Relaxed structures from a DFT study of the aqueous equilibrium [Ge(C2H4NO2)(OH)3(H2O)] ⇌ [Ge(C2H4NO2)(OH)4]⁻ + H⁺; ligand, in any protonation state: glycinate

They can include metastable forms and fragments. Learned potentials proposed many of the starting structures.

A dissolved species (2 C, 1 Ge, 7 H, 1 N and 5 O atoms, singlet), relaxed in B3LYP-D4 in a continuum of water:
16
pbc="F F F"
Ge 0.945 -0.359 0.175
N -1.121 -0.603 0.346
C -1.806 0.437 -0.438
C -0.866 1.613 -0.643
O 0.4 1.366 -0.389
O -1.257 2.697 -1.044
H -1.394 -1.543 0.044
H -1.365 -0.528 1.339
H -2.728 0.781 0.048
H -2.062 0.044 -1.433
O 2.701 0.052 -0.122
O 1.004 -0.658 1.949
O 0.897 -1.712 -1.004
H 1.922 -0.618 2.265
H 1.769 -1.843 -1.411
H 2.962 0.875 0.318

A dissolved species (2 C, 1 Ge, 9 H, 1 N and 6 O atoms, singlet), relaxed in B3LYP-D4 in a continuum of water:
19
pbc="F F F"
Ge 1.18 0.38 -1.287
N -0.995 0.335 1.933
C -1.687 -0.805 1.278
C -0.815 -1.414 0.185
O 0.41 -1.029 0.158
O -1.328 -2.209 -0.613
H -0.2 0.018 2.502
H -1.633 0.854 2.548
H -2.62 -0.434 0.834
H -1.934 -1.563 2.035
O 1.832 1.554 -2.521
O 2.756 -0.046 -0.543
O 0.415 -0.639 -2.544
O 0.111 1.501 -0.342
H -0.614 0.982 1.201
H 2.451 2.185 -2.125
H 2.629 -0.689 0.172
H -0.088 -1.376 -2.153
H 0.131 2.396 -0.717

A dissolved species (2 C, 1 Ge, 7 H, 1 N and 5 O atoms, singlet), relaxed in B3LYP-D4 in a continuum of water:
16
pbc="F F F"
Ge 0.957 -0.237 -0.018
N -0.671 0.77 0.816
C -1.893 0.413 0.079
C -1.514 -0.078 -1.308
O -0.244 -0.383 -1.466
O -2.336 -0.207 -2.201
H -0.753 0.548 1.812
H -0.487 1.776 0.75
H -2.589 1.257 -0.006
H -2.408 -0.414 0.59
O 0.764 -1.43 1.315
O 1.877 1.282 0.275
O 2.165 -1.12 -1.072
H 1.345 -2.195 1.175
H 2.766 1.225 -0.11
H 3.023 -1.205 -0.63

A dissolved species (2 C, 1 Ge, 9 H, 1 N and 6 O atoms, singlet), relaxed in B3LYP-D4 in a continuum of water:
19
pbc="F F F"
Ge 0.505 0.181 0.772
N 0.458 -0.529 -1.16
C -0.709 -1.4 -1.382
C -1.71 -1.245 -0.244
O -1.31 -0.542 0.77
O -2.816 -1.779 -0.307
H 1.335 -1.03 -1.331
H 0.444 0.274 -1.793
H -0.394 -2.453 -1.407
H -1.207 -1.167 -2.332
O -0.617 1.874 -0.266
O 0.174 1.039 2.349
O 2.015 1.087 0.255
O 1.174 -1.369 1.462
H -1.497 2.058 0.103
H -0.135 2.717 -0.234
H -0.162 1.937 2.209
H 2.32 1.655 0.979
H 2.136 -1.305 1.556

A dissolved species (2 C, 1 Ge, 7 H, 1 N and 5 O atoms, singlet), relaxed in B3LYP-D4 in a continuum of water:
16
pbc="F F F"
Ge -0.302 0.978 -0.153
N -0.804 -1.046 -0.143
C 0.382 -1.843 0.208
C 1.369 -0.968 0.963
O 1.138 0.325 0.893
O 2.322 -1.435 1.568
H -1.551 -1.182 0.546
H -1.186 -1.32 -1.053
H 0.883 -2.188 -0.708
H 0.125 -2.72 0.817
O -1.939 1.253 0.533
O -0.06 0.804 -1.927
O 0.249 2.701 0.094
H -2.066 2.192 0.747
H 1.198 2.807 -0.072
H 0.242 1.642 -2.313

A dissolved species with 12 outer waters (2 C, 1 Ge, 31 H, 1 N and 17 O atoms, singlet), relaxed in B3LYP-D4 in a continuum of water:
52
pbc="F F F"
Ge -0.474 0.379 1.318
N -1.825 1.554 2.383
C -3.2 1.135 2.077
C -3.208 0.403 0.747
O -2.031 0.081 0.282
O -4.245 0.109 0.161
H -1.623 1.484 3.39
H -1.675 2.535 2.106
H -3.893 1.986 2.031
H -3.562 0.434 2.843
O -0.262 -0.636 2.781
O 0.544 1.846 1.145
O 0.331 -0.69 0.064
H 0.465 -1.307 2.683
H 1.408 1.69 0.687
H 1.279 -0.889 0.25
O 2.446 1.871 -2.671
H 2.119 2.764 -2.858
H 1.641 1.289 -2.688
O 2.991 1.523 -0.049
H 2.865 1.715 -1.017
H 3.665 2.145 0.263
O 1.799 -2.399 2.539
H 2.368 -2.389 3.323
H 2.338 -1.99 1.821
O 0.942 -2.436 -3.194
H 0.89 -2.619 -4.145
H 0.742 -1.467 -3.09
O -0.899 0.608 5.12
H -0.138 1.105 5.455
H -0.543 0.067 4.376
O 3.035 -1.191 0.405
H 3.187 -0.232 0.239
H 3.207 -1.66 -0.449
O -2.187 0.62 -3.306
H -2.307 0.551 -4.265
H -2.663 -0.164 -2.926
O 0.393 0.128 -2.532
H 0.327 -0.099 -1.569
H -0.528 0.349 -2.821
O -3.384 -1.51 -2.076
H -3.744 -1.021 -1.307
H -2.581 -1.971 -1.729
O -0.845 4.19 1.208
H -0.461 4.785 1.869
H -0.193 3.457 1.116
O -1.051 -2.746 -1.164
H -0.596 -2.044 -0.64
H -0.47 -2.84 -1.946
O 3.408 -2.513 -1.97
H 3.658 -3.439 -1.827
H 2.54 -2.551 -2.443

A dissolved species with 12 outer waters (2 C, 1 Ge, 33 H, 1 N and 18 O atoms, singlet), relaxed in B3LYP-D4 in a continuum of water:
55
pbc="F F F"
Ge -0.12 0.242 -0.207
N 0.083 -0.664 -2.035
C -1.084 -1.509 -2.345
C -1.974 -1.655 -1.12
O -1.595 -1.013 -0.067
O -3.001 -2.339 -1.153
H 0.941 -1.22 -2.029
H 0.209 0.063 -2.76
H -0.773 -2.511 -2.672
H -1.68 -1.056 -3.149
O -1.46 1.371 -1.262
O -0.709 1.058 1.359
O 1.22 1.456 -0.642
O 0.966 -0.976 0.678
H -2.382 1.484 -0.861
H -1.111 2.248 -1.567
H -1.095 1.927 1.172
H 1.852 1.51 0.109
H 1.765 -0.524 1.015
O -2.499 -0.443 2.77
H -2.698 -0.003 3.609
H -1.887 0.169 2.282
O 2.966 0.78 -2.624
H 2.39 1.047 -1.86
H 3.757 1.335 -2.563
O -4.502 -0.841 0.865
H -4.083 -1.467 0.239
H -3.846 -0.755 1.596
O 0.079 3.392 -2.099
H 0.69 2.912 -1.487
H 0.066 4.319 -1.817
O -3.887 1.558 -0.316
H -3.986 2.225 0.381
H -4.145 0.698 0.111
O 1.046 1.436 3.461
H 1.019 0.613 4.004
H 0.375 1.293 2.751
O 0.94 -0.955 4.882
H 0.536 -1.49 4.15
H 1.816 -1.344 5.027
O 1.859 -3.2 -0.58
H 1.526 -2.417 -0.07
H 2.39 -3.707 0.051
O 3.429 -2.013 -2.601
H 3.264 -1.047 -2.549
H 2.905 -2.413 -1.872
O -0.288 -2.213 2.799
H 0.171 -1.805 2.024
H -1.133 -1.716 2.851
O 0.664 1.407 -4.109
H 0.389 2.205 -3.618
H 1.581 1.253 -3.795
O 2.878 0.969 1.54
H 2.355 1.198 2.353
H 3.81 1.129 1.749

A dissolved species (2 C, 1 Ge, 8 H, 1 N and 6 O atoms, charge -1, singlet), relaxed in B3LYP-D4 in a continuum of water:
18
pbc="F F F"
Ge 0.118 0.288 -0.9
N 0.841 -0.315 0.982
C -0.254 -0.675 1.895
C -1.586 -0.119 1.397
O -1.597 0.357 0.204
O -2.581 -0.168 2.134
H 1.487 -1.096 0.852
H 1.385 0.466 1.354
H -0.071 -0.31 2.915
H -0.356 -1.769 1.941
O 0.311 2.079 -0.361
O 1.856 0.294 -1.59
O -0.863 0.681 -2.432
O -0.143 -1.552 -1.172
H 1.111 2.436 -0.773
H 2.027 -0.561 -2.011
H -0.941 1.643 -2.516
H -0.745 -1.679 -1.92

A dissolved species (2 C, 1 Ge, 8 H, 1 N and 6 O atoms, charge -1, singlet), relaxed in B3LYP-D4 in a continuum of water:
18
pbc="F F F"
Ge 0.801 -0.377 -0.34
N -1.16 -0.501 0.41
C -1.682 0.822 0.785
C -0.865 1.935 0.133
O 0.242 1.584 -0.415
O -1.28 3.101 0.178
H -1.738 -0.931 -0.315
H -1.159 -1.138 1.209
H -1.607 0.957 1.873
H -2.738 0.938 0.502
O -0.01 -0.645 -2.014
O 2.41 0.064 -1.165
O 1.07 -2.199 -0.015
O 1.38 0.038 1.399
H 0.647 -0.497 -2.71
H 3.053 0.309 -0.484
H 0.89 -2.691 -0.829
H 1.746 -0.766 1.797

A dissolved species (2 C, 1 Ge, 8 H, 1 N and 6 O atoms, charge -1, singlet), relaxed in B3LYP-D4 in a continuum of water:
18
pbc="F F F"
Ge 0.797 0.534 -0.257
N -0.605 -0.201 1.156
C -1.786 -0.766 0.49
C -1.481 -1.094 -0.969
O -0.386 -0.615 -1.446
O -2.284 -1.769 -1.627
H -0.862 0.563 1.784
H -0.127 -0.908 1.719
H -2.602 -0.029 0.492
H -2.149 -1.673 0.994
O 1.805 1.026 -1.745
O -0.43 1.914 -0.571
O 1.846 -0.993 0.1
O 1.661 1.496 1.084
H 1.624 -1.697 -0.526
H 2.462 1.026 1.357
H -0.059 2.743 -0.235
H 2.578 0.445 -1.798

A dissolved species (2 C, 1 Ge, 8 H, 1 N and 6 O atoms, charge -1, singlet), relaxed in B3LYP-D4 in a continuum of water:
18
pbc="F F F"
Ge -0.762 -0.215 -1.041
N 0.967 0.505 -0.031
C 0.935 0.887 1.398
C 1.061 -0.293 2.369
O 1.093 -1.465 1.891
O 1.129 0.001 3.586
H 1.233 1.327 -0.58
H 1.718 -0.176 -0.182
H 1.76 1.583 1.614
H -0.004 1.417 1.609
O -0.817 -1.673 0.005
O -1.489 1.366 -0.537
O 0.374 -0.227 -2.461
O -2.288 -0.678 -2.001
H -2.3 -1.627 -2.197
H -0.12 -0.469 -3.261
H -0.084 -1.675 0.672
H -2.405 1.412 -0.852

A dissolved species (2 C, 1 Ge, 8 H, 1 N and 6 O atoms, charge -1, singlet), relaxed in B3LYP-D4 in a continuum of water:
18
pbc="F F F"
Ge -0.046 0.125 -1.298
N 0.854 -0.212 0.607
C 0.06 -0.598 1.793
C -0.619 0.576 2.507
O -1.207 0.303 3.581
O -0.544 1.726 1.981
H 1.53 -0.957 0.416
H 1.419 0.613 0.832
H -0.715 -1.316 1.489
H 0.707 -1.104 2.526
O -0.681 -1.562 -1.081
O 1.694 0.301 -1.8
O -0.939 1.544 -0.671
O -0.774 0.398 -2.989
H -0.773 1.681 0.297
H -1.249 -1.794 -1.832
H 1.739 0.541 -2.739
H -0.455 -0.264 -3.62

A dissolved species (2 C, 1 Ge, 10 H, 1 N and 7 O atoms, charge -1, singlet), relaxed in B3LYP-D4 in a continuum of water:
21
pbc="F F F"
Ge 0.6 -0.85 -0.621
N 0.52 0.869 0.621
C -0.484 0.982 1.693
C -1.899 1.307 1.205
O -2.071 1.624 -0.013
O -2.801 1.28 2.074
H 1.452 0.888 1.045
H 0.479 1.7 0.023
H -0.507 0.048 2.268
H -0.195 1.789 2.387
O 1.626 -1.727 0.658
O 1.966 0.134 -1.423
O -0.993 -1.497 0.078
O 0.669 -2.09 -2.008
O -0.78 0.292 -1.817
H 2.562 -1.52 0.522
H 2.287 -0.355 -2.195
H -0.819 -1.887 0.946
H -0.018 -2.757 -1.865
H -1.305 0.878 -1.179
H -0.288 0.892 -2.4

A dissolved species (2 C, 1 Ge, 8 H, 1 N and 6 O atoms, charge -1, singlet), relaxed in B3LYP-D4 in a continuum of water:
18
pbc="F F F"
Ge -0.001 0.057 -1.319
N 0.898 -0.282 0.582
C 0.1 -0.671 1.766
C -0.579 0.503 2.482
O -1.173 0.227 3.551
O -0.497 1.655 1.962
H 1.573 -1.028 0.39
H 1.462 0.542 0.81
H -0.674 -1.388 1.459
H 0.746 -1.178 2.499
O -0.634 -1.63 -1.121
O 1.732 0.224 -1.836
O -0.887 1.484 -0.687
O -0.687 0.246 -3.042
H -0.723 1.621 0.282
H -1.179 -1.848 -1.893
H 1.756 0.422 -2.786
H -1.232 1.044 -3.102

A dissolved species with 12 outer waters (2 C, 1 Ge, 32 H, 1 N and 18 O atoms, charge -1, singlet), relaxed in B3LYP-D4 in a continuum of water:
54
pbc="F F F"
Ge 0.31 -0.319 0.492
N -0.419 -1.371 2.141
C -1.747 -1.936 1.853
C -1.998 -1.97 0.351
O -1.13 -1.377 -0.383
O -3.006 -2.531 -0.105
H -0.463 -0.739 2.943
H 0.247 -2.119 2.373
H -2.528 -1.309 2.306
H -1.85 -2.953 2.256
O 0.671 0.494 -1.161
O -0.997 0.963 0.891
O 1.494 -1.753 0.124
O 1.605 0.533 1.544
H 1.331 -2.134 -0.769
H 2.468 0.077 1.477
H -0.685 1.878 0.725
H 1.596 0.354 -1.412
O 1.558 -3.683 1.993
H 1.613 -3.027 1.248
H 2.4 -3.596 2.463
O -1.629 1.309 3.545
H -0.707 1.365 3.877
H -1.499 1.2 2.572
O -0.777 2.526 -2.249
H -0.163 1.841 -1.881
H -1.655 2.194 -1.941
O 1.139 1.265 4.106
H 1.516 2.152 4.204
H 1.336 1.004 3.168
O -2.972 1.305 -1.034
H -3.113 0.48 -1.551
H -2.33 1.063 -0.323
O -0.559 -0.772 -3.299
H -0.535 -0.083 -3.999
H -0.191 -0.312 -2.504
O -3.251 -1.072 -2.57
H -3.22 -1.682 -1.802
H -2.313 -1.017 -2.87
O 2.296 3.061 0.878
H 2.631 3.474 1.687
H 2.057 2.132 1.139
O 1.041 -2.875 -2.433
H 1.86 -2.966 -2.944
H 0.521 -2.186 -2.907
O -0.337 3.688 0.33
H -0.457 3.49 -0.621
H 0.629 3.578 0.494
O -0.697 1.563 -4.837
H 0.109 1.884 -5.268
H -0.717 2.018 -3.958
O 3.954 -1.081 0.924
H 3.129 -1.422 0.487
H 4.433 -0.609 0.228
